Relaxed structures: P63/mmc Sr(10-11) on Ibam SiSe2(010)

3 cells of Sr(10-11) on 3 of SiSe2(010), with [11-2-3] along [101]; the film is strained by +3.4% and −0.7% in the plane and −1.0% along its normal. The learned potential PET-MAD placed the film on the substrate, for up to three pairs of terminations. DFT then relaxed up to 6 Å on each side of the interface, with the rest of the substrate held and the rest of the film rigid, and the same atoms of each slab alone.

The interface (Se48Si24Sr24), relaxed in r2SCAN+rVV10:
96
Lattice="5.8508 6.0077 0 -11.7015 6.0077 0 0 0 43.2" pbc="T T F"
Se -2.926 1.771 7.064
Se -5.853 4.267 7.074
Se -0.002 4.267 7.074
Se -8.777 7.778 7.064
Se -2.926 7.778 7.064
Se -5.853 10.275 7.074
Si -4.391 3.014 8.29
Si -1.464 3.014 8.293
Si 1.459 3.014 8.29
Si -7.315 9.022 8.293
Si -4.391 9.021 8.29
Si -1.464 9.022 8.293
Se 0 1.739 9.494
Se -2.929 4.278 9.503
Se 2.922 4.278 9.503
Se -5.851 7.747 9.494
Se 0 7.747 9.494
Se -2.929 10.286 9.503
Se -5.851 4.725 11.957
Se 0 4.725 11.957
Se -8.776 7.29 11.957
Se -2.925 7.29 11.957
Se 2.925 7.29 11.957
Se -5.851 10.733 11.957
Si -10.239 6.008 13.153
Si -7.313 6.008 13.153
Si -4.388 6.008 13.153
Si -1.463 6.008 13.153
Si 1.463 6.008 13.153
Si 4.388 6.008 13.153
Se 0 1.283 14.349
Se -8.776 4.725 14.349
Se -2.925 4.725 14.349
Se 2.925 4.725 14.349
Se -5.851 7.29 14.349
Se 0 7.29 14.349
Se -2.925 1.721 16.778
Se -5.851 4.287 16.778
Se 0 4.287 16.778
Se -8.776 7.729 16.778
Se -2.925 7.729 16.778
Se -5.851 10.294 16.778
Si -4.388 3.004 17.974
Si -1.463 3.004 17.974
Si 1.463 3.004 17.974
Si -7.314 9.012 17.974
Si -4.388 9.012 17.974
Si -1.463 9.012 17.974
Se 0 1.721 19.17
Se -2.925 4.287 19.17
Se 2.925 4.287 19.17
Se -5.851 7.729 19.17
Se 0 7.729 19.17
Se -2.925 10.294 19.17
Se 3.07 7.258 21.462
Se -3.4 7.412 21.623
Se -6.626 5.249 21.804
Se -0.167 5.537 22.072
Se -6.412 10.463 22.077
Se -9.913 7.331 22.342
Si -4.921 6.28 22.969
Si 1.377 7.124 23.012
Si -1.996 6.428 23.12
Si 4.333 6.308 23.205
Si -8.345 5.747 23.301
Si -4.859 11.361 23.597
Se -3.371 4.582 23.707
Sr -0.023 3.144 24.175
Sr -7.908 8.653 24.273
Se 2.507 5.396 24.685
Se -5.274 7.569 24.807
Se -1.464 7.708 24.915
Sr 1.371 8.1 25.959
Sr -8.74 4.5 26.053
Se -9.944 7.713 26.395
Sr -3.431 5.954 26.465
Sr 5.036 6.186 26.483
Se -5.979 4.257 27.426
Sr -9.125 7.983 29.232
Sr -1.326 3.718 29.258
Sr -1.398 8.34 29.595
Sr -5.339 6.019 29.72
Sr 2.366 6.151 30.039
Sr -5.399 10.207 30.034
Sr -0.237 1.378 32.687
Sr -4.138 3.381 32.687
Sr -8.038 5.384 32.687
Sr 3.473 3.641 33.241
Sr -0.428 5.644 33.241
Sr -4.328 7.646 33.241
Sr 2.803 6.832 35.905
Sr -1.098 8.835 35.905
Sr -4.998 10.838 35.905
Sr 0.661 3.103 36.407
Sr -3.24 5.105 36.407
Sr -7.14 7.108 36.407

The strained slab of P63/mmc Sr(10-11) alone (Sr24), relaxed in r2SCAN+rVV10:
24
Lattice="5.8508 6.0077 0 -11.7015 6.0077 0 0 0 24" pbc="T T F"
Sr 0.592 4.299 6.929
Sr -3.308 6.302 6.929
Sr -7.209 8.304 6.929
Sr 4.303 6.579 7.424
Sr 0.403 8.582 7.424
Sr -3.498 10.585 7.424
Sr 1.674 1.753 10.093
Sr -2.227 3.756 10.093
Sr -6.127 5.758 10.093
Sr 1.483 6.026 10.637
Sr -2.417 8.029 10.637
Sr -6.318 10.031 10.637
Sr -1.125 1.239 13.351
Sr -5.025 3.242 13.351
Sr -8.926 5.245 13.351
Sr 2.585 3.502 13.905
Sr -1.315 5.505 13.905
Sr -5.216 7.507 13.905
Sr 1.915 6.693 16.569
Sr -1.985 8.696 16.569
Sr -5.886 10.698 16.569
Sr -0.227 2.963 17.071
Sr -4.127 4.966 17.071
Sr -8.028 6.969 17.071
